Relaxed structures: R-3m Ba3P2O8(0001) on P-3m1 CaMg2N2(0001)

3 cells of Ba3P2O8(0001) on 7 of CaMg2N2(0001), with [01-10] along [5-4-10]; the film is strained by −3.5% and −3.5% in the plane and +3.0% along its normal. The learned potential PET-MAD placed the film on the substrate, for up to three pairs of terminations. DFT then relaxed up to 6 Å on each side of the interface, with the rest of the substrate held and the rest of the film rigid, and the same atoms of each slab alone.

The interface (27 Ba, 21 Ca, 42 Mg, 42 N, 72 O and 18 P atoms), relaxed in r2SCAN+rVV10:
222
Lattice="-1.7616 9.1534 0 -7.0463 -6.1023 0 0 0 53.76" pbc="T T F"
Mg -7.046 -2.032 7.443
Mg -3.523 -2.032 7.443
Mg -5.285 1.019 7.443
Mg -1.761 1.019 7.443
Mg -7.046 4.07 7.443
Mg -3.523 4.07 7.443
Mg -1.761 7.121 7.443
N -7.046 -4.067 8.035
N -5.284 -1.016 8.035
N -1.761 -1.016 8.035
N -7.046 2.035 8.035
N -3.522 2.035 8.035
N -5.284 5.086 8.035
N -1.761 5.086 8.035
Ca -5.278 -3.047 9.636
Ca -7.04 0.004 9.636
Ca -3.516 0.004 9.636
Ca -8.801 3.055 9.636
Ca -5.278 3.055 9.636
Ca -1.755 3.055 9.636
Ca -3.516 6.106 9.636
N -7.045 -2.035 11.262
N -3.522 -2.034 11.262
N -5.284 1.017 11.262
N -1.761 1.017 11.262
N -7.045 4.068 11.262
N -3.522 4.068 11.262
N -1.761 7.119 11.262
Mg -7.046 -4.068 11.807
Mg -5.284 -1.017 11.807
Mg -1.761 -1.017 11.807
Mg -7.046 2.034 11.807
Mg -3.522 2.034 11.807
Mg -5.284 5.085 11.807
Mg -1.761 5.085 11.807
Mg -7.046 -2.034 13.497
Mg -3.523 -2.034 13.497
Mg -5.285 1.017 13.497
Mg -1.762 1.017 13.497
Mg -7.046 4.068 13.497
Mg -3.523 4.068 13.497
Mg -1.762 7.119 13.497
N -7.046 -4.068 14.055
N -5.285 -1.017 14.055
N -1.762 -1.017 14.055
N -7.046 2.034 14.055
N -3.523 2.034 14.055
N -5.285 5.085 14.055
N -1.762 5.085 14.055
Ca -5.285 -3.051 15.672
Ca -7.046 0 15.672
Ca -3.523 0 15.672
Ca 0 0 15.672
Ca -5.285 3.051 15.672
Ca -1.762 3.051 15.672
Ca -3.523 6.102 15.672
N -7.046 -2.034 17.288
N -3.523 -2.034 17.288
N -5.285 1.017 17.288
N -1.762 1.017 17.288
N -7.046 4.068 17.288
N -3.523 4.068 17.288
N -1.762 7.119 17.288
Mg -7.046 -4.068 17.846
Mg -5.285 -1.017 17.846
Mg -1.762 -1.017 17.846
Mg -7.046 2.034 17.846
Mg -3.523 2.034 17.846
Mg -5.285 5.085 17.846
Mg -1.762 5.085 17.846
Mg -7.068 -2.015 19.539
Mg -3.496 -2.025 19.539
Mg -7.052 4.04 19.539
Mg -1.762 7.119 19.544
Mg -5.277 0.997 19.552
Mg -1.748 1.034 19.552
Mg -3.544 4.071 19.552
N -7.045 -4.054 20.092
N -5.273 -1.025 20.092
N -1.755 -0.999 20.099
N -7.034 2.02 20.099
N -3.523 2.034 20.149
N -5.298 5.079 20.092
N -1.78 5.082 20.099
Ca -5.285 -3.051 21.534
Ca -3.432 0.001 21.748
Ca -5.33 2.971 21.748
Ca -1.809 3.13 21.749
Ca -7.102 0.031 21.754
Ca -3.469 6.135 21.752
Ca -1.761 9.09 21.752
N -7.047 -2.005 23.205
N -3.498 -2.048 23.203
N -7.071 4.053 23.203
N -1.762 7.12 23.167
N -5.298 0.976 23.525
N -1.72 1.027 23.525
N -3.553 4.099 23.522
Mg -6.979 -3.99 23.688
Mg -5.251 -1.114 23.689
Mg -5.385 5.104 23.686
Mg -3.524 2.034 24.031
Mg -1.739 -1.112 24.066
Mg -7.142 2.063 24.066
Mg -1.692 5.153 24.067
O -7.668 1.933 26.116
O -1.546 5.673 26.116
O -3.129 7.655 26.115
Ba -5.723 -0.017 26.587
Ba -0.653 1.163 26.586
Ba -4.21 4.965 26.588
P -1.766 7.121 26.628
O -6.627 -2.513 27.305
O -4.158 -2.158 27.305
O -3.201 0.639 27.323
O -4.903 2.452 27.324
O -2.482 3.02 27.324
O -6.847 4.679 27.305
P -5.29 -3.048 27.856
P -3.528 2.037 27.887
O -1.766 7.122 28.17
Ba -2.769 -1.091 29.238
Ba -6.62 2.942 29.237
Ba -1.199 4.261 29.237
O -5.29 -3.048 29.393
O -6.03 0.064 29.368
O -0.569 0.856 29.368
O -3.528 2.036 29.416
O -3.986 5.191 29.367
P -5.891 0.013 30.896
P -0.595 1.004 30.896
P -4.101 5.095 30.896
O -4.504 -0.472 31.35
O -0.869 2.447 31.349
O -5.214 4.136 31.348
O -6.975 -0.93 31.478
O -1.68 0.066 31.481
O -6.161 1.421 31.48
O -8.044 3.588 31.478
O -2.746 4.624 31.48
O -4.376 6.505 31.478
Ba -5.29 -3.048 32.027
Ba -3.529 2.037 32.027
Ba -1.767 7.122 32.027
Ba -2.942 -1.015 33.793
Ba -6.465 3.053 33.793
Ba -1.181 4.071 33.793
O -6.533 -4.156 34.363
O -5.629 -1.42 34.365
O -7.234 0.497 34.364
O -4.771 0.929 34.363
O -1.949 1.514 34.364
O -3.867 3.665 34.365
O -5.472 5.582 34.364
O -3.01 6.014 34.363
O -2.106 8.751 34.365
P -5.878 0.002 34.912
P -0.593 1.019 34.912
P -4.116 5.088 34.912
O -5.877 0.003 36.444
O -0.593 1.02 36.444
O -4.116 5.088 36.444
Ba -5.291 -3.05 36.498
Ba -3.529 2.035 36.498
Ba -1.768 7.121 36.498
O -2.941 -1.014 36.553
O -6.464 3.054 36.553
O -1.179 4.071 36.553
P -2.941 -1.014 38.084
P -6.464 3.054 38.084
P -1.179 4.071 38.084
O -6.87 -2.526 38.633
O -4.048 -1.941 38.631
O -3.193 0.406 38.633
O -7.571 2.127 38.631
O -5.108 2.559 38.633
O -2.286 3.144 38.631
O -6.716 4.475 38.633
O -1.431 5.492 38.633
O -3.347 7.644 38.633
Ba -5.878 0.003 39.203
Ba -0.593 1.02 39.203
Ba -4.116 5.088 39.203
Ba -5.291 -3.049 40.969
Ba -3.53 2.036 40.969
Ba -1.768 7.122 40.969
O -7.12 -1.105 41.539
O -4.298 -0.52 41.541
O -1.836 -0.088 41.539
O -6.216 1.631 41.542
O -0.931 2.648 41.542
O -7.821 3.548 41.541
O -5.359 3.98 41.539
O -2.536 4.565 41.541
O -4.454 6.717 41.542
P -2.942 -1.014 42.085
P -6.465 3.054 42.085
P -1.18 4.071 42.085
O -2.94 -1.013 43.621
O -6.463 3.055 43.621
O -1.179 4.072 43.621
O -5.286 -3.05 43.685
Ba -5.879 0.002 43.684
Ba -0.595 1.019 43.684
O -3.525 2.035 43.685
Ba -4.118 5.087 43.684
O -1.763 7.12 43.685
P -5.29 -3.049 45.225
P -3.529 2.036 45.225
P -1.767 7.121 45.225
O -6.381 -3.987 45.778
O -5.56 -1.637 45.78
O -7.458 0.544 45.784
O -4.619 1.098 45.778
O -2.173 1.561 45.784
O -3.798 3.448 45.78
O -5.696 5.629 45.784
O -2.858 6.184 45.778
O -2.037 8.533 45.78
Ba -2.941 -1.015 46.271
Ba -6.464 3.054 46.271
Ba -1.179 4.071 46.271

The strained slab of R-3m Ba3P2O8(0001) alone (27 Ba, 72 O and 18 P atoms), relaxed in r2SCAN+rVV10:
117
Lattice="-1.7616 9.1534 0 -7.0463 -6.1023 0 0 0 33.6" pbc="T T F"
Ba -5.88 0.005 7.046
Ba -0.595 1.022 7.046
Ba -4.118 5.09 7.046
O -6.652 -2.575 7.506
O -4.205 -2.104 7.505
O -3.26 0.627 7.504
O -7.729 1.964 7.505
O -4.891 2.51 7.506
O -2.444 2.981 7.505
O -6.783 4.695 7.504
O -1.498 5.712 7.504
O -3.129 7.596 7.506
P -5.293 -3.046 8.061
P -3.531 2.039 8.061
P -1.77 7.124 8.06
O -5.292 -3.047 9.6
Ba -2.944 -1.011 9.612
O -3.53 2.038 9.6
Ba -6.468 3.057 9.612
Ba -1.183 4.074 9.612
O -1.769 7.123 9.6
O -5.879 0.004 9.675
O -0.595 1.021 9.675
O -4.118 5.089 9.675
P -5.88 0.005 11.214
P -0.595 1.022 11.214
P -4.118 5.09 11.214
O -6.972 -0.939 11.756
O -4.516 -0.468 11.756
O -1.687 0.078 11.756
O -6.152 1.424 11.755
O -0.867 2.441 11.755
O -8.039 3.6 11.756
O -5.21 4.146 11.756
O -2.754 4.617 11.756
O -4.39 6.509 11.755
Ba -5.292 -3.045 12.326
Ba -3.531 2.04 12.326
Ba -1.769 7.125 12.326
Ba -2.944 -1.012 14.092
Ba -6.467 3.056 14.092
Ba -1.183 4.073 14.092
O -6.535 -4.154 14.662
O -5.631 -1.417 14.665
O -7.236 0.5 14.663
O -4.773 0.932 14.662
O -1.951 1.517 14.663
O -3.869 3.668 14.665
O -5.474 5.585 14.663
O -3.012 6.017 14.662
O -2.108 8.753 14.665
P -5.88 0.005 15.211
P -0.595 1.022 15.211
P -4.118 5.09 15.211
O -5.879 0.006 16.743
O -0.595 1.023 16.743
O -4.118 5.091 16.743
Ba -5.293 -3.047 16.797
Ba -3.531 2.038 16.797
Ba -1.77 7.123 16.797
O -2.943 -1.011 16.852
O -6.466 3.057 16.852
O -1.181 4.074 16.852
P -2.943 -1.012 18.383
P -6.466 3.057 18.383
P -1.181 4.074 18.383
O -6.872 -2.524 18.932
O -4.05 -1.938 18.93
O -3.195 0.409 18.933
O -7.573 2.13 18.93
O -5.11 2.562 18.932
O -2.288 3.147 18.93
O -6.718 4.477 18.933
O -1.433 5.494 18.933
O -3.349 7.647 18.932
Ba -5.88 0.006 19.503
Ba -0.595 1.023 19.503
Ba -4.118 5.091 19.503
Ba -5.293 -3.046 21.268
Ba -3.532 2.039 21.268
Ba -1.77 7.124 21.268
O -7.122 -1.103 21.838
O -4.3 -0.517 21.84
O -1.838 -0.086 21.838
O -6.218 1.634 21.841
O -0.933 2.651 21.841
O -7.823 3.551 21.84
O -5.361 3.983 21.838
O -2.538 4.568 21.84
O -4.456 6.719 21.841
P -2.944 -1.012 22.384
P -6.467 3.057 22.384
P -1.182 4.074 22.384
O -2.942 -1.01 23.92
O -6.465 3.058 23.92
O -1.181 4.075 23.92
O -5.288 -3.047 23.984
Ba -5.881 0.004 23.983
Ba -0.597 1.021 23.983
O -3.527 2.038 23.984
Ba -4.12 5.089 23.983
O -1.765 7.123 23.984
P -5.292 -3.047 25.524
P -3.531 2.038 25.524
P -1.769 7.124 25.524
O -6.383 -3.984 26.077
O -5.562 -1.635 26.079
O -7.46 0.547 26.083
O -4.622 1.101 26.077
O -2.175 1.564 26.083
O -3.8 3.451 26.079
O -5.698 5.632 26.083
O -2.86 6.186 26.077
O -2.039 8.536 26.079
Ba -2.943 -1.012 26.57
Ba -6.466 3.056 26.57
Ba -1.181 4.073 26.57
